Relaxed structures: Fd-3m MgAl2O4(110) on Pm-3m SrTiO3(110)

1 cell of MgAl2O4(110) on 2 of SrTiO3(110), with [1-10] along [1-10]; the film is strained by −3.2% and −3.2% in the plane and +2.2% along its normal. The learned potential PET-MAD placed the film on the substrate, for up to three pairs of terminations. DFT then relaxed up to 6 Å on each side of the interface, with the rest of the substrate held and the rest of the film rigid, and the same atoms of each slab alone.

The strained slab of Fd-3m MgAl2O4(110) alone (28 Al, 14 Mg and 56 O atoms), relaxed in r2SCAN+rVV10:
98
Lattice="0 5.5182 0 -7.804 0 0 0 0 33.6" pbc="T T F"
O -6.255 2.607 6.575
O -1.776 1.905 6.826
Al -7.79 1.932 6.936
O -0.037 0.37 7.797
Mg -4.925 1.841 7.822
Mg -6.583 4.31 7.861
O -3.776 0.336 8.04
Al -1.999 0.508 8.088
O -3.782 3.268 8.207
Al -2.054 3.061 8.261
O -0.193 3.083 8.32
O -2.002 4.597 9.243
Al -3.923 4.611 9.414
O -1.79 1.697 9.464
O -5.934 1.812 9.646
O -5.772 4.572 9.646
Al -7.767 1.856 9.675
Al -5.812 0.428 10.949
Mg -1.031 4.589 10.935
O -3.958 0.275 10.953
O -7.687 0.573 10.993
Mg -2.901 1.81 11.026
O -7.697 3.072 11.041
Al -5.793 3.203 10.961
O -3.937 3.366 10.979
O -5.904 1.819 12.258
O -5.724 4.576 12.258
Al -7.764 1.818 12.431
Al -3.863 4.577 12.432
O -1.822 1.817 12.604
O -2.002 4.578 12.604
O -3.785 0.289 13.887
Al -1.912 0.438 13.887
O -0.038 0.588 13.887
Mg -4.896 1.816 13.887
O -0.035 3.05 13.887
Al -1.912 3.197 13.887
O -3.788 3.345 13.887
Mg -6.732 4.578 13.888
O -1.822 1.817 15.171
O -2.002 4.578 15.171
Al -7.765 1.817 15.344
Al -3.862 4.577 15.344
O -5.904 1.819 15.517
O -5.724 4.576 15.517
O -3.937 0.291 16.8
Al -5.814 0.438 16.8
O -7.691 0.585 16.8
Mg -2.83 1.819 16.8
O -7.687 3.048 16.8
Al -5.814 3.197 16.8
O -3.94 3.347 16.8
Mg -0.994 4.575 16.8
O -5.904 1.819 18.084
O -5.724 4.576 18.083
Al -7.764 1.818 18.256
Al -3.863 4.577 18.257
O -1.822 1.817 18.429
O -2.002 4.578 18.429
O -3.785 0.289 19.712
Al -1.912 0.438 19.713
O -0.038 0.588 19.713
Mg -4.896 1.816 19.713
O -0.035 3.05 19.712
Al -1.912 3.197 19.713
O -3.788 3.345 19.712
Mg -6.732 4.578 19.713
O -1.822 1.817 20.996
O -2.002 4.578 20.996
Al -7.765 1.817 21.17
Al -3.862 4.577 21.169
O -5.904 1.819 21.342
O -5.724 4.576 21.342
O -7.697 3.075 22.549
O -3.958 0.273 22.639
Al -5.811 0.427 22.647
O -7.686 0.574 22.6
Mg -2.905 1.811 22.572
Al -5.792 3.204 22.634
O -3.938 3.368 22.613
Mg -1.031 4.592 22.66
O -5.938 1.813 23.947
Al -7.767 1.861 23.909
O -5.771 4.574 23.949
O -1.786 1.693 24.125
Al -3.921 4.612 24.177
O -2 4.598 24.348
Al -2.049 3.062 25.325
O -0.194 3.079 25.271
O -3.779 3.269 25.381
Al -1.994 0.507 25.505
O -3.773 0.334 25.555
Mg -6.587 4.31 25.724
O -0.042 0.354 25.826
Mg -4.924 1.843 25.756
Al -7.787 1.926 26.656
O -1.776 1.905 26.764
O -6.251 2.608 27.009
